Relaxed surfaces of ClBa3F5O5Hf2K2 (P4/nmm)

Miller indices refer to the conventional cell with roughly a = 4.2 Å, c = 35.9 Å. A slab's termination, or an adsorbate's site, needn't be the most stable one. Unless it was free, the lattice is the bulk crystal's, which may come from another functional.

A (001) slab (6 Ba, 2 Cl, 10 F, 4 Hf, 4 K and 10 O atoms), relaxed in r2SCAN+rVV10:
36
Lattice="4.1449 0 0 0 4.1449 0 0 0 49.4079" pbc="T T F"
Cl 3.109 3.109 7.853
Ba 1.036 1.036 9.067
F 3.109 1.036 10.647
F 1.036 3.109 10.647
Ba 3.109 3.109 12.221
F 1.036 1.036 12.613
O 3.109 1.036 14.636
O 1.036 3.109 14.636
Hf 1.036 1.036 14.685
O 1.036 1.036 16.737
Ba 3.109 3.109 16.724
Hf 1.036 1.036 18.781
O 3.109 1.036 18.798
O 1.036 3.109 18.798
K 3.109 3.109 20.759
F 1.036 1.036 20.914
F 3.109 3.109 23.401
K 1.036 1.036 23.454
F 1.036 1.036 26.006
K 3.109 3.109 25.954
F 3.109 3.109 28.494
K 1.036 1.036 28.649
O 3.109 1.036 30.61
O 1.036 3.109 30.61
Hf 3.109 3.109 30.626
Ba 1.036 1.036 32.683
O 3.109 3.109 32.671
Hf 3.109 3.109 34.723
O 3.109 1.036 34.772
O 1.036 3.109 34.772
F 3.109 3.109 36.795
Ba 1.036 1.036 37.187
F 3.109 1.036 38.761
F 1.036 3.109 38.761
Ba 3.109 3.109 40.341
Cl 1.036 1.036 41.555

A (001) slab (12 Ba, 4 Cl, 20 F, 8 Hf, 8 K and 20 O atoms), relaxed in r2SCAN+rVV10 with the first 36 atoms held:
72
Lattice="4.1449 0 0 0 4.1449 0 0 0 85.1446" pbc="T T F"
F 1.036 1.036 26.006
K 3.109 3.109 25.952
F 3.109 3.109 28.488
K 1.036 1.036 28.645
O 3.109 1.036 30.597
O 1.036 3.109 30.597
Hf 3.109 3.109 30.614
Ba 1.036 1.036 32.672
O 3.109 3.109 32.66
Hf 3.109 3.109 34.714
O 3.109 1.036 34.762
O 1.036 3.109 34.762
F 3.109 3.109 36.782
Ba 1.036 1.036 37.175
F 3.109 1.036 38.752
F 1.036 3.109 38.752
Ba 3.109 3.109 40.332
Cl 1.036 1.036 41.508
Cl 3.109 3.109 43.637
Ba 1.036 1.036 44.812
F 3.109 1.036 46.393
F 1.036 3.109 46.393
Ba 3.109 3.109 47.969
F 1.036 1.036 48.363
Hf 1.036 1.036 50.431
O 3.109 1.036 50.383
O 1.036 3.109 50.383
O 1.036 1.036 52.484
Ba 3.109 3.109 52.473
Hf 1.036 1.036 54.531
O 3.109 1.036 54.547
O 1.036 3.109 54.547
K 3.109 3.109 56.499
F 1.036 1.036 56.656
F 3.109 3.109 59.139
K 1.036 1.036 59.193
Cl 3.109 3.109 7.853
Ba 1.036 1.036 9.067
F 3.109 1.036 10.647
F 1.036 3.109 10.647
Ba 3.109 3.109 12.221
F 1.036 1.036 12.613
O 3.109 1.036 14.636
O 1.036 3.109 14.636
Hf 1.036 1.036 14.685
O 1.036 1.036 16.737
Ba 3.109 3.109 16.724
Hf 1.036 1.036 18.781
O 3.109 1.036 18.798
O 1.036 3.109 18.798
K 3.109 3.109 20.759
F 1.036 1.036 20.914
F 3.109 3.109 23.401
K 1.036 1.036 23.454
F 1.036 1.036 61.743
K 3.109 3.109 61.691
F 3.109 3.109 64.23
K 1.036 1.036 64.385
O 3.109 1.036 66.347
O 1.036 3.109 66.347
Hf 3.109 3.109 66.363
Ba 1.036 1.036 68.42
O 3.109 3.109 68.408
O 3.109 1.036 70.509
O 1.036 3.109 70.509
Hf 3.109 3.109 70.46
F 3.109 3.109 72.532
Ba 1.036 1.036 72.924
F 3.109 1.036 74.498
F 1.036 3.109 74.498
Ba 3.109 3.109 76.078
Cl 1.036 1.036 77.291
